Relaxed surfaces of Ga2SiGeSb2 (P3m1)

Miller indices refer to the conventional cell with roughly a = 4.2 Å, c = 10.3 Å. A slab's termination, or an adsorbate's site, needn't be the most stable one. Unless it was free, the lattice is the bulk crystal's, which may come from another functional.

A (01-11) slab (6 Ga, 3 Ge, 6 Sb and 3 Si atoms), relaxed in RPBE with the first 6 atoms held:
18
Lattice="4.2926 0 0 -2.1463 11.2244 0 0 0 22.2276" pbc="T T F"
Si 0 6.267 10.648
Ga 2.146 2.417 10.686
Sb 2.146 9.906 10.684
Ga 2.146 0.043 11.519
Sb 0 3.792 11.516
Ge 2.146 7.353 11.58
Sb 0 8.546 6.783
Si 2.146 5.137 7.396
Ga 0 0.971 7.598
Sb 2.146 2.592 7.911
Ga 2.146 9.664 7.957
Ge 0 6.204 8.14
Si 2.146 7.439 14.081
Ga 0 3.995 14.259
Sb 0 11.085 14.275
Ga 0 1.47 14.577
Ge 0 8.453 14.954
Sb 2.146 5.165 15.388

A (01-11) slab with O added as an adsorbate (12 Ga, 6 Ge, 1 O, 12 Sb and 6 Si atoms), relaxed in RPBE with the first 24 atoms held:
37
Lattice="8.5851 0 0 -2.1463 11.2244 0 0 0 22.2276" pbc="T T F"
Sb 2.146 5.165 5.59
Sb 6.439 5.165 5.59
Ge 0 8.453 6.024
Ge 4.293 8.453 6.024
Ga 0 1.47 6.4
Ga 4.293 1.47 6.4
Ga 0 3.995 6.719
Ga 4.293 3.995 6.719
Sb 0 11.085 6.702
Sb 4.293 11.085 6.702
Si 2.146 7.439 6.896
Si 6.439 7.439 6.896
Ge 2.146 7.353 9.398
Ge 6.439 7.353 9.398
Ga 2.146 0.043 9.458
Ga 6.439 0.043 9.458
Sb 0 3.792 9.461
Sb 4.293 3.792 9.461
Ga 2.146 2.417 10.292
Ga 6.439 2.417 10.292
Si 0 6.267 10.33
Si 4.293 6.267 10.33
Sb 2.146 9.906 10.294
Sb 6.439 9.906 10.294
Ge 4.591 6.167 12.797
Ge -0.342 6.38 12.815
Sb 6.533 2.701 13.027
Ga 2.184 9.578 13.007
Ga 6.37 9.686 13.031
Sb 2.336 2.232 13.104
Si 2.635 4.773 13.245
Ga 4.637 0.838 13.386
Ga -0.068 0.97 13.393
O 1.237 5.51 13.451
Si 6.456 5.161 14.02
Sb 4.279 8.442 14.205
Sb -0.042 8.657 14.195

A (01-11) slab with O added as an adsorbate (12 Ga, 6 Ge, 1 O, 12 Sb and 6 Si atoms), relaxed in RPBE with the first 24 atoms held:
37
Lattice="8.5851 0 0 -2.1463 11.2244 0 0 0 22.2276" pbc="T T F"
Sb 2.146 5.165 5.59
Sb 6.439 5.165 5.59
Ge 0 8.453 6.024
Ge 4.293 8.453 6.024
Ga 0 1.47 6.4
Ga 4.293 1.47 6.4
Ga 0 3.995 6.719
Ga 4.293 3.995 6.719
Sb 0 11.085 6.702
Sb 4.293 11.085 6.702
Si 2.146 7.439 6.896
Si 6.439 7.439 6.896
Ge 2.146 7.353 9.398
Ge 6.439 7.353 9.398
Ga 2.146 0.043 9.458
Ga 6.439 0.043 9.458
Sb 0 3.792 9.461
Sb 4.293 3.792 9.461
Ga 2.146 2.417 10.292
Ga 6.439 2.417 10.292
Si 0 6.267 10.33
Si 4.293 6.267 10.33
Sb 2.146 9.906 10.294
Sb 6.439 9.906 10.294
Ge 0.053 6.192 12.816
Ge 4.241 6.192 12.813
Sb 2.15 2.597 13.031
Ga 2.163 9.64 13.044
Ga 6.422 9.664 13.015
Sb 6.438 2.541 13.101
Si 6.439 5.105 13.143
Ga 4.228 0.948 13.396
Ga 0.065 0.961 13.389
Si 2.149 5.143 13.851
Sb -0.024 8.523 14.189
Sb 4.317 8.507 14.212
O 2.151 5.345 15.4

A (01-11) slab (12 Ga, 6 Ge, 12 Sb and 6 Si atoms), relaxed in RPBE with the first 24 atoms held:
36
Lattice="8.5851 0 0 -2.1463 11.2244 0 0 0 22.2276" pbc="T T F"
Sb 2.146 5.165 5.59
Sb 6.439 5.165 5.59
Ge 0 8.453 6.024
Ge 4.293 8.453 6.024
Ga 0 1.47 6.4
Ga 4.293 1.47 6.4
Ga 0 3.995 6.719
Ga 4.293 3.995 6.719
Sb 0 11.085 6.702
Sb 4.293 11.085 6.702
Si 2.146 7.439 6.896
Si 6.439 7.439 6.896
Ge 2.146 7.353 9.398
Ge 6.439 7.353 9.398
Ga 2.146 0.043 9.458
Ga 6.439 0.043 9.458
Sb 0 3.792 9.461
Sb 4.293 3.792 9.461
Ga 2.146 2.417 10.292
Ga 6.439 2.417 10.292
Si 0 6.267 10.33
Si 4.293 6.267 10.33
Sb 2.146 9.906 10.294
Sb 6.439 9.906 10.294
Ge -0.091 6.191 12.838
Ge 4.381 6.189 12.839
Sb 6.449 2.673 13.038
Ga 2.152 9.693 13.016
Ga 6.455 9.678 13.038
Sb 2.153 2.573 13.095
Si 2.145 5.15 13.115
Ga -0.064 0.993 13.372
Ga 4.375 1.002 13.372
Si 6.44 5.156 13.953
Sb 0.026 8.543 14.183
Sb 4.285 8.547 14.178

A (01-11) slab with CO added as an adsorbate (1 C, 12 Ga, 6 Ge, 1 O, 12 Sb and 6 Si atoms), relaxed in RPBE with the first 24 atoms held:
38
Lattice="8.5851 0 0 -2.1463 11.2244 0 0 0 22.2276" pbc="T T F"
Sb 2.146 5.165 5.59
Sb 6.439 5.165 5.59
Ge 0 8.453 6.024
Ge 4.293 8.453 6.024
Ga 0 1.47 6.4
Ga 4.293 1.47 6.4
Ga 0 3.995 6.719
Ga 4.293 3.995 6.719
Sb 0 11.085 6.702
Sb 4.293 11.085 6.702
Si 2.146 7.439 6.896
Si 6.439 7.439 6.896
Ge 2.146 7.353 9.398
Ge 6.439 7.353 9.398
Ga 2.146 0.043 9.458
Ga 6.439 0.043 9.458
Sb 0 3.792 9.461
Sb 4.293 3.792 9.461
Ga 2.146 2.417 10.292
Ga 6.439 2.417 10.292
Si 0 6.267 10.33
Si 4.293 6.267 10.33
Sb 2.146 9.906 10.294
Sb 6.439 9.906 10.294
Ge 0.162 6.235 12.814
Ge 4.125 6.241 12.815
Sb 2.147 2.685 13.042
Ga 2.151 9.69 13.028
Ga 6.432 9.694 13.008
Sb 6.439 2.504 13.076
Si 6.433 5.162 13.287
Ga 0.097 0.997 13.406
Ga 4.198 0.999 13.418
Si 2.146 5.164 14.005
Sb -0.013 8.564 14.179
Sb 4.304 8.567 14.189
C 6.437 5.131 15.147
O 6.441 5.126 16.305

A (01-11) slab with CO added as an adsorbate (1 C, 12 Ga, 6 Ge, 1 O, 12 Sb and 6 Si atoms), relaxed in RPBE with the first 24 atoms held:
38
Lattice="8.5851 0 0 -2.1463 11.2244 0 0 0 22.2276" pbc="T T F"
Sb 0 8.546 5.533
Sb 4.293 8.546 5.533
Si 2.146 5.137 6.146
Si 6.439 5.137 6.146
Ga 0 0.971 6.348
Ga 4.293 0.971 6.348
Sb 2.146 2.592 6.661
Sb 6.439 2.592 6.661
Ga 2.146 9.664 6.707
Ga 6.439 9.664 6.707
Ge 0 6.204 6.89
Ge 4.293 6.204 6.89
Ga 2.146 2.417 9.436
Ga 6.439 2.417 9.436
Si 0 6.267 9.398
Si 4.293 6.267 9.398
Sb 2.146 9.906 9.434
Sb 6.439 9.906 9.434
Ga 2.146 0.043 10.269
Ga 6.439 0.043 10.269
Sb 0 3.792 10.266
Sb 4.293 3.792 10.266
Ge 2.146 7.353 10.33
Ge 6.439 7.353 10.33
Si 6.538 7.446 12.832
Si 2.046 7.45 12.835
Ga -0.008 4.019 13.025
Ga 4.296 3.951 12.999
Sb -0.011 11.029 12.992
Sb 4.314 11.13 13.035
Ge 4.293 8.454 13.24
Ga 0.078 1.486 13.358
Ga 4.232 1.433 13.495
Ge -0.006 8.468 14.029
Sb 2.172 5.164 14.128
Sb 6.408 5.165 14.138
C 4.287 1.09 15.632
O 4.292 1.01 16.776
